Relaxed structures: amorphous Hf73Zr16Ba11 oxide

A learned potential made each cell by melting and quenching, and DFT then relaxed it at 0 K.

A cell of the glass, with its volume free (Ba4Hf25O64Zr5), relaxed in r2SCAN+rVV10:
98
Lattice="10.9809 0 0 0 10.9809 0 0 0 10.9809" pbc="T T T"
Hf 9.492 10.502 0.127
O 10.517 8.759 0.176
O 0.046 0.762 0.32
O 3.156 7.765 0.252
Hf 6.415 0.282 0.547
Zr 0.265 5.062 0.48
O 3.829 2.663 0.721
O 6.504 4.597 0.66
Hf 3.619 9.689 0.711
O 3.948 5.208 0.958
O 2.713 0.397 1.13
O 5.34 7.387 1.319
O 8.312 0.664 1.384
O 1.057 6.935 1.378
Hf 8.15 5.034 1.822
O 5.438 9.979 1.829
O 6.03 1.776 1.905
O 9.134 3.311 1.895
Hf 5.103 3.606 1.857
O 0.819 4.284 2.176
Hf 3.405 6.837 2.18
Hf 10.301 8.129 2.165
O 8.395 8.633 2.185
O 9.864 6.07 2.301
Ba 0.735 1.767 2.641
O 3.038 8.876 2.666
Zr 6.519 8.197 2.834
O 0.033 9.946 2.753
Zr 7.912 2.062 2.928
O 6.886 3.907 3.115
O 7.314 6.335 3.23
O 2.368 5.865 3.64
O 4.368 4.066 3.723
Hf 0.336 5.524 3.702
O 4.812 6.881 3.75
Hf 1.592 9.48 3.903
Ba 4.68 0.256 3.965
O 0.279 7.643 4.034
O 6.734 1.34 4.438
Hf 5.994 5.347 4.544
O 2.176 0.304 4.55
O 9.091 2.357 4.594
O 6.423 9.235 4.596
O 1.062 3.685 4.666
Hf 2.845 4.542 5.13
O 9.85 5.089 5.104
O 9.097 7.847 5.61
O 1.851 8.841 5.727
O 7.266 4.167 5.798
O 6.685 6.803 5.916
O 0.248 1.307 6.002
Zr 10.477 3.223 5.98
Hf 7.529 2.069 6.052
O 3.216 2.671 6.132
O 4.546 5.06 6.201
O 1.59 5.931 6.153
Hf 7.601 9.06 6.227
Hf 0.148 7.84 6.285
Hf 8.429 5.916 6.379
O 8.312 10.94 6.353
Hf 2.214 0.982 6.574
Ba 3.966 7.887 6.804
O 3.761 10.822 7.035
O 10.566 9.464 7.187
O 5.855 2.038 7.29
O 9.09 2.249 7.305
Hf 10.086 0.337 7.488
O 10.177 6.487 7.499
Hf 4.514 3.617 7.617
O 10.969 3.958 7.74
O 6.156 9.804 7.699
O 8.014 8.005 8.127
O 2.716 4.305 8.162
O 8.093 5.118 8.237
Hf 1.1 5.545 8.185
O 1.084 0.762 8.335
O 1.637 7.576 8.279
Hf 5.06 0.518 8.487
O 3.577 1.906 8.991
O 5.053 7.415 9.168
O 9.32 0.28 9.318
Hf 8.91 6.498 9.333
O 4.978 4.494 9.387
Hf 6.559 8.697 9.366
Ba 8.425 2.89 9.716
O 6.352 1.365 9.878
O 10.842 6.511 9.853
O 1.929 5.573 10.228
O 2.062 9.844 10.203
O 4.978 10.184 10.174
Hf 1.706 0.935 10.294
Zr 3.092 3.865 10.304
Hf 1.373 7.9 10.284
O 7.296 7.009 10.483
O 1.236 3.065 10.639
Hf 5.439 6.133 10.659
O 7.574 9.775 10.725
O 9.187 5.071 10.921

A cell of the glass, with its volume free (Ba4Hf25O66Zr6), relaxed in r2SCAN+rVV10:
101
Lattice="10.972 0 0 0 10.972 0 0 0 10.972" pbc="T T T"
O 6.009 7.287 0.025
O 5.978 10.749 0.005
O 4.239 5.548 0.063
O 8.851 6.481 0.229
Hf 6.934 1.554 0.332
O 1.478 2.51 0.259
Hf 3.926 7.545 0.275
Ba 7.96 9.051 0.325
O 0.368 4.931 0.534
Hf 6.18 5.434 0.779
O 10.53 0.858 0.855
O 2.51 9.474 0.875
Hf 1.614 0.533 1.09
Hf 10.611 3.143 1.112
O 5.857 3.297 1.065
Hf 4.499 10.627 1.314
O 10.841 7.426 1.624
Zr 3.983 2.72 1.663
O 2.765 4.3 1.785
O 4.834 8.732 1.835
O 8.593 2.107 1.907
O 7.694 4.978 2.063
O 2.762 7.006 2.09
O 5.831 0.958 2.271
Hf 9.217 6.312 2.337
O 3.202 0.915 2.423
Hf 1.397 8.418 2.4
O 9.414 9.611 2.55
O 5.224 5.879 2.574
O 7.64 7.595 2.578
O 0.922 10.433 2.71
O 0.514 2.202 2.764
O 9.964 4.363 2.87
Zr 10.071 0.503 2.967
Hf 8.035 3.482 3.314
Hf 5.644 7.689 3.421
O 4.205 3.42 3.55
Hf 3.389 5.435 3.522
O 6.348 9.644 3.881
Hf 8.346 8.969 4.12
O 8.407 0.176 4.22
O 1.332 5.196 4.179
Hf 6.334 0.625 4.329
O 9.555 7.041 4.256
O 4.041 7.24 4.449
O 1.262 8.235 4.369
O 6.531 2.672 4.466
Zr 0.421 3.251 4.564
O 9.257 2.665 4.837
O 10.894 0.793 4.981
O 7.805 4.774 4.978
O 6.915 7.589 5.085
O 4.632 0.824 5.345
O 2.192 2.76 5.416
Hf 0.568 6.689 5.379
Hf 4.383 2.882 5.51
Ba 2.167 10.734 5.478
O 3.82 4.853 5.595
Zr 8.177 6.375 6.047
O 9.147 9.4 5.995
Hf 9.29 0.536 6.204
O 7.265 0.97 6.297
Hf 7.734 3.137 6.35
O 0.226 4.3 6.431
O 1.93 6.43 6.74
O 10.041 6.988 6.76
O 5.853 3.43 6.961
Ba 4.476 7.24 7.004
Hf 2.338 4.494 7.06
O 1.167 9.068 7.41
O 9.193 2.217 7.489
O 8.532 4.662 7.544
O 3.532 2.687 7.64
O 6.894 6.582 7.587
Hf 10.116 8.736 7.839
O 9.798 10.721 8.065
O 3 0.032 8.244
Hf 10.403 3.767 8.288
O 3.823 5.225 8.34
Ba 5.667 10.964 8.331
O 0.564 1.936 8.39
Zr 5.149 3.823 8.902
O 1.437 4.172 8.904
O 8.565 8.086 8.941
O 10.148 5.661 9.124
Hf 8.12 6.104 9.132
Hf 2.433 1.773 9.21
Hf 2.024 9.441 9.168
O 3.833 8.597 9.497
O 6.149 2.098 9.557
Hf 10.188 0.962 9.692
O 0.106 8.605 9.735
O 6.745 4.8 9.863
O 1.134 0.101 10.042
O 9.805 2.953 10.184
O 3.684 3.188 10.244
O 8.346 0.549 10.334
O 1.994 6.788 10.444
Hf 10.923 6.765 10.607
Zr 2.348 4.729 10.733
O 3.481 0.82 10.94

A cell of the glass, with its volume free (Ba3Hf25O65Zr6), relaxed in r2SCAN+rVV10:
99
Lattice="10.8042 0 0 0 10.8042 0 0 0 10.8042" pbc="T T T"
O 8.616 6.216 0.012
O 8.937 0.715 0.221
O 3.62 6.047 0.187
O 3.56 9.175 0.152
O 5.247 2.221 0.41
O 2.514 3.566 0.452
Hf 10.256 7.422 0.876
Hf 4.724 10.733 0.922
O 2.897 0.841 0.95
O 0.53 1.765 1.022
O 10.375 9.539 0.96
Hf 1.614 9.797 0.965
O 1.618 7.784 1.141
Hf 7.473 4.929 1.243
O 9.69 4.1 1.297
O 6.719 0.459 1.442
Hf 1.948 5.711 1.368
Hf 4.674 7.471 1.374
Hf 9.462 2.016 1.726
Hf 8.375 9.862 1.809
O 5.544 4.404 1.868
O 6.479 6.801 1.869
O 7.691 2.937 2.317
O 8.964 7.973 2.335
Hf 5.774 2.409 2.413
O 4.808 9.205 2.398
Zr 1.86 2.418 2.453
O 0.242 6.385 2.54
O 3.547 6.277 2.756
O 9.338 0.407 2.946
O 1.518 4.358 2.857
O 1.451 10.167 2.88
O 3.729 3.064 2.975
O 8.37 5.459 3.05
O 4.822 0.769 3.268
Zr 10.269 4.696 3.329
O 10.548 2.601 3.417
O 7.239 9.291 3.473
Hf 7.553 7.23 3.6
Hf 4.439 4.948 4.096
O 1.967 1.607 4.327
Zr 0.258 0.176 4.388
O 5.63 3.124 4.391
O 6.023 6.1 4.429
Hf 5.656 10.017 4.427
Ba 1.853 7.887 4.658
O 10.185 9.215 4.848
Hf 3.894 1.951 4.851
O 9.922 4.867 5.29
O 4.955 8.513 5.368
Ba 7.855 2.425 5.466
O 3.72 6.121 5.574
O 3.256 3.617 5.729
O 7.894 7.381 5.658
O 9.802 0.838 5.836
O 1.721 10.294 5.832
O 4.964 0.653 5.911
O 7.179 10.401 5.982
Hf 5.762 6.922 6.401
Zr 9.099 9.652 6.446
O 5.67 4.739 6.69
O 10.778 7.163 6.696
Ba 0.524 3.024 6.753
Hf 9.056 6.004 6.75
O 8.396 3.991 7.347
Hf 3.624 4.895 7.29
Hf 5.941 10.793 7.682
O 10.613 10.177 7.79
Hf 1.882 10.375 7.776
O 7.243 6.207 7.929
O 1.802 5.173 7.97
O 4.383 6.704 7.966
O 6.076 8.654 7.978
O 3.96 10.204 7.99
O 2.19 1.561 8.173
O 6.386 2.035 8.243
O 8.702 8.477 8.164
Hf 6.635 4.14 8.366
O 2.198 8.364 8.361
O 9.914 5.657 8.524
Hf 0.801 6.86 8.468
O 7.986 0.135 8.672
O 4.421 3.842 8.847
Zr 4.213 8.455 9.002
O 0.144 2.921 9.391
Hf 7.399 7.583 9.454
Zr 9.705 9.941 9.606
O 10.657 8.086 9.784
O 1.099 10.726 9.925
O 5.612 10.732 9.882
Hf 9.833 4.397 10.041
Hf 7.158 1.31 10.13
Hf 1.711 1.917 10.088
O 6.263 5.065 10.237
O 8.025 3.29 10.253
O 5.625 7.812 10.4
O 0.554 5.712 10.665
O 8.142 8.961 10.747
Hf 4.476 4.178 10.792

A cell of the glass, with its volume free (Ba4Hf25O64Zr5), relaxed in r2SCAN+rVV10:
98
Lattice="10.8778 0 0 0 10.8778 0 0 0 10.8778" pbc="T T T"
Hf 8.49 1.394 0.092
O 9.732 3.086 0.115
Hf 0.697 10.598 0.312
Zr 5.225 1.021 0.411
O 5.065 3.892 0.52
O 7.284 5.138 0.475
Hf 9.254 5.193 0.5
O 9.451 7.173 0.455
O 1.134 1.751 0.784
Hf 2.944 3.418 0.777
Ba 4.859 6.71 0.835
Zr 8.215 8.661 0.767
O 10.09 9.709 1.326
O 5.238 10.154 1.366
O 6.729 1.84 1.606
O 2.127 10.07 1.576
O 0.126 4.854 1.652
O 2.989 5.165 1.662
O 3.904 1.796 1.786
Hf 6.631 3.969 1.928
O 9.136 1.399 2.014
O 1.666 7.285 1.959
O 6.938 7.796 1.967
Hf 10.652 2.807 2.244
O 8.698 4.216 2.383
O 7.948 10.002 2.6
Hf 2.311 0.967 2.735
O 1.813 3.179 2.659
O 0.347 0.794 3.034
O 5.614 5.215 2.997
Hf 6.027 9.295 2.971
Hf 1.526 5.41 3.086
O 4.553 7.82 3.246
Hf 2.591 8.526 3.171
Hf 7.638 1.168 3.442
Hf 10 10.119 3.419
O 3.389 10.454 3.761
O 7.275 3.008 4.099
O 6.056 0.172 4.227
O 10.514 5.883 4.232
O 0.998 9.342 4.23
O 10.371 3.101 4.321
O 2.127 6.926 4.408
Hf 8.876 4.671 4.454
Hf 5.563 6.411 4.635
O 8.96 0.409 4.712
O 2.184 1.569 4.718
Ba 4.63 2.544 4.717
O 9.566 8.554 4.7
O 7.463 6.023 4.871
O 6.457 8.496 4.968
O 1.874 4.436 5.16
O 4.64 4.818 5.424
Zr 0.4 7.429 5.457
Hf 2.211 10.559 5.623
O 3.495 8.909 5.675
Hf 0.935 2.761 5.855
Zr 5.3 9.926 5.952
O 4.089 0.61 6.275
Hf 8.384 8.656 6.331
O 8.771 4.259 6.441
O 0.603 0.725 6.453
O 4.468 6.8 6.681
Hf 3.158 5.019 6.75
O 9.738 7.08 6.819
O 1.036 8.936 6.778
Ba 8.431 1.714 7.018
O 7.016 10.297 7.051
O 2.653 2.981 7.169
O 1.83 6.531 7.159
O 7.323 7.387 7.517
Hf 2.978 8.233 7.567
O 9.413 9.814 7.599
O 5.323 2.42 7.746
O 10.781 2.953 7.658
Hf 8.625 5.68 7.786
O 5.055 8.901 7.783
O 2.625 10.304 7.789
Hf 0.397 10.395 8.117
Zr 3.533 1.332 8.22
Hf 5.495 6.773 8.406
O 4.256 5.002 8.583
O 6.815 5.113 8.594
Hf 6.48 9.74 8.971
O 1.566 1.089 9.179
Hf 5.583 3.609 9.278
O 3.695 7.443 9.31
O 9.721 5.238 9.376
O 5.01 0.066 9.462
Hf 0.388 2.693 9.553
O 10.052 0.779 9.78
O 0.862 9.267 9.751
O 7.001 2.192 9.936
O 3.942 2.266 10.04
O 6.598 8.022 9.991
O 1.728 4.007 10.149
Ba 1.243 6.656 10.334
O 7.659 10.434 10.55

A cell of the glass, with its volume free (Ba4Hf25O64Zr5), relaxed in r2SCAN+rVV10:
98
Lattice="10.7917 0 0 0 10.7917 0 0 0 10.7917" pbc="T T T"
O 0.038 4.684 0.009
O 0.157 0.853 0.182
O 0.533 7.634 0.277
O 8.806 5.918 0.435
O 6.783 9.22 0.397
O 6.489 6.863 0.57
O 8.094 3.553 0.773
O 3.402 5.525 0.945
Ba 4.311 10.293 0.926
Hf 4.022 3.537 1.047
O 9.506 9.53 0.976
Hf 8.238 7.795 1.175
O 1.19 9.973 1.6
Hf 6.825 2.279 1.663
O 10.578 2.685 1.831
O 5.849 4.332 1.835
O 8.115 0.627 1.856
O 4.832 1.888 1.902
Zr 9.621 4.701 1.953
O 2.698 7.691 1.962
Hf 10.337 0.452 2.186
O 9.806 7.13 2.526
Zr 0.73 8.238 2.541
O 2.755 3.617 2.613
O 0.739 5.138 2.743
Hf 2.68 5.8 2.853
O 7.645 8.478 3.035
O 8.101 5.566 3.087
O 5.456 10.201 3.351
O 7.444 2.935 3.487
O 1.054 1.105 3.624
Hf 0.951 3.145 3.579
O 10.457 9.541 3.674
Hf 7.343 10.408 3.77
Zr 6.417 4.67 4.039
O 4.287 5.664 4.031
O 9.208 0.792 4.077
O 1.665 7.344 4.222
O 9.946 3.673 4.308
Hf 8.618 7.26 4.293
Ba 3.926 1.132 4.577
O 5.118 3.381 4.978
O 6.779 1.071 5.124
Ba 4.941 8.098 5.075
Hf 0.107 0.041 5.218
O 2.057 3.53 5.186
O 7.058 6.415 5.173
Hf 8.47 2.379 5.26
O 7.4 9.361 5.53
Zr 3.718 4.457 5.825
O 9.975 7.504 5.807
O 1.696 9.749 5.903
O 7.614 4.1 5.95
O 10.443 1.808 6.167
Hf 1.31 7.755 6.254
O 2.284 5.984 6.483
O 5.074 5.885 6.644
O 9.743 10.112 6.691
O 4.721 10.189 6.652
Ba 0.177 4.374 6.813
Hf 6.564 0.027 6.882
O 2.917 1.379 7.164
O 8.118 1.572 7.279
Hf 7.161 5.615 7.331
O 3.091 8.13 7.356
O 7.171 7.649 7.597
Hf 9.115 8.441 7.702
O 5.641 1.806 7.799
O 3.588 4.16 7.873
Hf 2.944 10.197 7.933
O 9.202 6.043 7.993
Zr 10.082 0.997 8.117
Hf 3.732 6.298 8.15
O 0.228 7.871 8.242
O 1.067 10.764 8.544
Hf 3.836 2.253 8.641
O 0.29 2.713 8.714
O 7.063 9.941 8.694
O 7.642 4.241 8.889
Hf 7.105 2.37 9.039
O 5.928 5.95 9.022
O 9.574 9.988 9.175
O 1.998 6.077 9.288
O 3.948 0.371 9.357
Hf 6.391 7.984 9.514
O 8.843 1.569 9.679
Hf 10.277 6.369 9.718
O 4.358 7.682 9.69
O 8.605 7.814 9.793
O 2.409 9.158 9.975
O 5.407 3.435 10.193
Hf 0.529 9.718 10.299
O 2.685 2.736 10.473
Hf 8.1 10.611 10.544
Hf 0.675 2.79 10.608
O 6.563 1.183 10.661
Hf 6.799 4.99 10.746
Hf 2.632 7.273 10.739

A cell of the glass, with its volume free (Ba4Hf25O66Zr6), relaxed in r2SCAN+rVV10:
101
Lattice="11.027 0 0 0 11.027 0 0 0 11.027" pbc="T T T"
O 8.336 8.237 0.07
O 3.232 9.017 0.187
O 6.957 4.38 0.29
Hf 9.379 6.421 0.297
O 1.23 3.965 0.366
Hf 10.682 0.157 0.738
O 9.769 4.479 0.922
O 4.652 2.538 1.022
O 5.194 6.63 1.115
O 0.164 6.726 1.081
Hf 5.053 4.646 1.215
O 0.294 9.343 1.42
Hf 6.648 0.297 1.498
O 1.424 0.827 1.591
O 6.106 9.357 1.594
O 8.649 10.653 1.6
Hf 8.185 3.517 1.724
Zr 4.267 8.219 1.686
Hf 3.45 1.176 1.807
Hf 1.468 5.355 1.876
O 10.002 1.82 2.046
O 8.237 6.52 1.97
O 2.259 7.521 2.048
Zr 8.035 8.608 2.145
O 3.358 4.891 2.297
O 7.37 1.841 2.619
O 6.378 4.353 2.749
O 4.951 0.261 2.774
O 0.652 3.924 2.968
Zr 0.724 1.931 3.22
Hf 0.569 8.301 3.218
O 9.653 8.389 3.363
O 2.734 1.895 3.537
O 8.875 4.385 3.54
Hf 8.951 0.861 3.646
O 6.771 7.808 3.633
O 0.61 6.323 3.697
O 4.092 8.728 3.692
Hf 7.423 5.857 3.789
O 7.569 10.324 3.807
O 10.79 0.087 3.91
Hf 5.796 9.491 4.367
Hf 10.695 4.717 4.61
O 10.48 2.536 4.719
Ba 3.327 6.093 4.809
Ba 5.78 2.545 4.875
O 1.08 8.869 5.103
O 5.925 5.568 5.235
Ba 2.73 0.072 5.414
O 8.194 1.558 5.403
O 8.469 6.45 5.416
O 1.469 4.403 5.528
Ba 9.135 9.058 5.765
O 5.286 10.851 5.789
O 3.605 2.487 6.199
O 6.282 8.534 6.227
O 9.942 4.32 6.463
Hf 9.667 2.306 6.611
Hf 6.854 6.549 6.736
O 3.109 7.615 6.819
O 0.015 6.85 6.92
Zr 2.147 3.311 7.039
Hf 1.225 8.38 7.116
O 0.623 1.828 7.152
O 7.704 4.908 7.531
Hf 5.709 10.023 7.628
O 9.354 0.628 7.695
O 1.947 10.446 7.738
O 2.913 5.138 7.949
Hf 9.752 5.687 7.897
O 8.412 7.471 7.935
O 10.573 9.384 7.934
O 5.629 6.2 8.424
O 4.533 0.393 8.513
O 7.425 10.214 8.543
Zr 0.187 0.261 8.578
O 9.145 2.887 8.612
Hf 3.669 6.939 8.62
O 6.409 2.596 8.844
O 4.597 8.831 8.778
O 0.365 4.553 8.934
O 2.042 8.216 9.036
O 2.851 2.616 9.059
Zr 6.738 4.572 9.277
Hf 9.015 8.886 9.281
Hf 8.065 1.229 9.362
Hf 3.103 10.165 9.484
O 8.811 5.315 9.73
Hf 2.356 4.44 9.83
Hf 4.66 2.008 9.883
O 10.496 7.555 9.884
O 9.485 10.75 10.077
O 0.137 1.604 10.221
O 4.578 4.24 10.176
O 1.064 10.234 10.24
Hf 10.31 3.399 10.3
O 2.643 6.325 10.495
O 6.396 0.774 10.651
O 3.566 0.556 10.875
O 8.591 2.3 11.004
Hf 1.285 8.135 11.008
